Relaxed surfaces of Ge3SiO8 (P3221)

Miller indices refer to the conventional cell with roughly a = 10.1 Å, c = 5.7 Å. A slab's termination, or an adsorbate's site, needn't be the most stable one. Unless it was free, the lattice is the bulk crystal's, which may come from another functional.

A (20-21) slab (27 Ge, 72 O and 9 Si atoms), relaxed in r2SCAN with the first 36 atoms held:
108
Lattice="9.9432 0 0 4.9716 14.1283 0 0 0 23.6258" pbc="T T F"
O 11.125 3.64 10.363
O 8.668 10.68 10.53
O 13.677 10.688 10.462
O 6.25 3.721 10.556
O 9.148 1.902 11.268
O 4.205 1.997 11.364
Ge 3.603 6.046 11.429
Ge 8.6 5.982 11.382
O 11.631 8.995 11.393
O 6.8 9.09 11.404
Ge 6.128 12.97 11.35
Si 11.05 13.008 11.431
O 6.932 0.229 11.737
O 2.004 0.329 11.685
Ge 10.156 3.247 11.747
O 9.531 7.418 11.709
O 4.488 7.52 11.74
Si 7.73 10.36 11.813
Ge 12.63 10.36 11.813
Ge 5.184 3.345 11.879
O 6.975 6.263 11.941
O 11.904 6.362 11.889
O 14.431 13.2 11.886
O 9.531 13.302 11.917
Ge 8.575 0.546 12.196
Ge 3.628 0.61 12.244
Si 11.05 7.712 12.195
O 6.8 11.63 12.222
O 11.631 11.725 12.233
O 9.177 4.595 12.262
Ge 6.128 7.75 12.276
O 4.177 4.69 12.358
O 1.278 2.871 13.07
O 8.668 10.04 13.096
O 3.734 10.032 13.164
O 6.153 2.952 13.262
O 9.793 0.306 7.299
O 4.644 0.11 7.44
O 4.361 6.561 7.357
O 7.178 7.105 7.373
O 1.953 4.62 7.939
O 13.95 11.786 7.855
O 6.787 4.636 8.049
O 8.94 11.526 8.017
Ge 5.752 7.957 8.12
O 4.278 8.92 8.123
Ge 8.884 1.476 8.344
O 7.194 1.882 8.253
O 9.73 3 8.288
Ge 3.065 5.959 8.293
O 2.127 1.969 8.395
O 6.746 9.583 8.426
Ge 3.737 1.311 8.454
O 4.615 2.812 8.465
O 11.828 10.006 8.498
Ge 4.784 13.179 8.569
Si 7.22 6.067 8.668
O 11.737 7.252 8.68
Si 11.056 8.647 8.7
O 9.495 8.775 8.679
Ge 9.589 12.988 8.738
Si 1.322 3.35 8.755
Ge 13.562 10.365 8.75
Ge 6.255 3.22 8.865
Ge 8.308 10.122 8.877
O 8.774 0.144 9.548
O 6.094 6.923 9.537
O 8.533 5.828 9.625
O 6.088 12.597 9.603
O 3.608 0.003 9.66
O 3.656 5.419 9.836
O 10.968 12.657 9.816
O 8.628 1.172 13.79
O 10.968 8.063 13.81
O 3.562 0.764 14.001
O 8.58 6.588 13.966
O 6.088 8.124 14.023
O 3.802 6.448 14.078
O 6.094 13.797 14.088
Ge 8.308 10.598 14.749
Ge 1.283 3.371 14.761
Si 6.294 3.242 14.871
Ge 9.589 7.732 14.888
Ge 13.562 10.355 14.875
O 9.495 11.945 14.947
Si 11.056 12.073 14.926
O 11.737 13.468 14.946
Si 2.248 0.525 14.958
Ge 4.784 7.541 15.056
O 11.828 10.714 15.128
O 9.586 3.779 15.161
O 7.099 4.623 15.231
Ge 8.709 5.281 15.172
O 6.746 11.137 15.2
Ge 8.037 0.632 15.333
O 4.758 3.592 15.338
Ge 3.912 5.116 15.282
O 2.222 4.71 15.373
O 4.278 11.8 15.503
Ge 5.752 12.763 15.506
O 1.815 1.956 15.577
O 8.94 9.194 15.609
O 6.925 1.972 15.686
O 4.007 8.934 15.771
O 9.616 6.482 16.186
O 9.332 0.031 16.269
O 4.821 6.286 16.327
O 7.178 13.615 16.252
